Relaxed surfaces of Y2Zr2N3 (R-3m)

Miller indices refer to the conventional cell with roughly a = 3.4 Å, c = 32.5 Å. A slab's termination, or an adsorbate's site, needn't be the most stable one. Unless it was free, the lattice is the bulk crystal's, which may come from another functional.

A (0001) slab (3 N, 2 Y and 2 Zr atoms), relaxed in r2SCAN:
7
Lattice="3.3362 0 0 -1.6681 2.8893 0 0 0 23.2832" pbc="T T F"
Y 0 0 7.638
N 1.668 0.963 9.099
Zr 0 1.926 10.31
N 0 0 11.642
Zr 1.668 0.963 12.973
N 0 1.926 14.184
Y 0 0 15.645

A (0 1 -1 11) slab (15 N, 10 Y and 10 Zr atoms), relaxed in r2SCAN:
35
Lattice="3.3362 0 0 1.6681 15.4116 0 0 0 24.9845" pbc="T T F"
Y 1.668 6.395 7.546
N 3.336 7.936 8.023
Zr 1.668 9.434 8.444
N 3.336 10.956 8.499
Y 3.336 0.27 8.604
N 3.336 14.101 8.641
Zr 1.668 12.49 8.777
Y 3.336 4.15 9.544
N 1.668 5.838 9.921
Zr 3.336 7.336 10.245
N 1.668 9.03 10.526
Zr 3.336 10.67 10.849
N 1.668 12.223 10.923
Y 3.336 13.956 11.084
Y 1.668 2.053 11.668
N 3.336 3.792 11.91
Zr 1.668 5.341 12.172
N 3.336 6.99 12.492
Zr 1.668 8.639 12.813
N 3.336 10.189 13.075
Y 1.668 11.927 13.317
Y 3.336 0.024 13.9
N 1.668 1.757 14.061
Zr 3.336 3.31 14.135
N 1.668 4.951 14.458
Zr 3.336 6.645 14.739
N 1.668 8.142 15.063
Y 3.336 9.831 15.441
Zr 1.668 1.49 16.207
N 1.668 15.291 16.344
Y 3.336 13.71 16.381
N 3.336 3.024 16.486
Zr 1.668 4.547 16.541
N 3.336 6.045 16.961
Y 1.668 7.586 17.438

A (01-18) slab (15 N, 10 Y and 10 Zr atoms), relaxed in r2SCAN:
35
Lattice="3.3362 0 0 0 13.5885 0 0 0 25.095" pbc="T T F"
Y 1.668 8.466 7.383
N 0 6.88 7.599
Y 1.668 12.606 7.791
N 0 0.633 7.943
N 0 3.724 7.907
Zr 1.668 5.304 7.952
Zr 1.668 2.201 8.112
Y 0 7.126 10.03
N 1.668 5.379 10.096
Y 0 10.785 10.132
N 1.668 2.15 10.237
N 1.668 12.507 10.214
Zr 0 0.448 10.259
Zr 0 3.812 10.266
N 0 0.483 12.547
Y 1.668 5.422 12.461
N 0 10.858 12.542
Zr 1.668 12.405 12.523
Zr 1.668 2.149 12.572
N 0 3.696 12.553
Y 1.668 9.133 12.634
Zr 0 0.518 14.836
Zr 0 10.742 14.829
N 1.668 2.048 14.881
N 1.668 12.404 14.858
Y 0 3.769 14.963
N 1.668 9.176 14.999
Y 0 7.428 15.065
Zr 1.668 12.353 16.983
Zr 1.668 9.251 17.143
N 0 0.333 17.152
N 0 10.83 17.188
Y 1.668 1.948 17.304
N 0 7.674 17.496
Y 1.668 6.088 17.712

A (01-15) slab (12 N, 8 Y and 8 Zr atoms), relaxed in r2SCAN:
28
Lattice="3.3362 0 0 1.6681 12.185 0 0 0 25.4154" pbc="T T F"
Y 3.336 3.259 7.341
N 1.668 1.794 7.906
Zr 3.336 0.353 8.595
N 3.336 10.997 8.847
Zr 1.668 9.543 9.334
N 3.336 7.964 9.483
Y 1.668 6.34 9.574
Y 1.668 2.627 10.217
N 3.336 0.892 10.66
Zr 3.336 11.565 11.145
N 1.668 9.91 11.394
Zr 3.336 8.25 11.792
N 1.668 6.728 11.956
Y 3.336 5.067 12.432
Y 3.336 1.409 12.984
N 3.336 11.933 13.459
Zr 1.668 10.411 13.623
N 3.336 8.751 14.022
Zr 1.668 7.096 14.27
N 3.336 5.584 14.756
Y 1.668 3.849 15.198
Y 1.668 0.136 15.841
N 1.668 10.697 15.933
Zr 3.336 9.117 16.081
N 1.668 7.664 16.569
Zr 3.336 6.123 16.82
N 1.668 4.682 17.51
Y 3.336 3.217 18.074
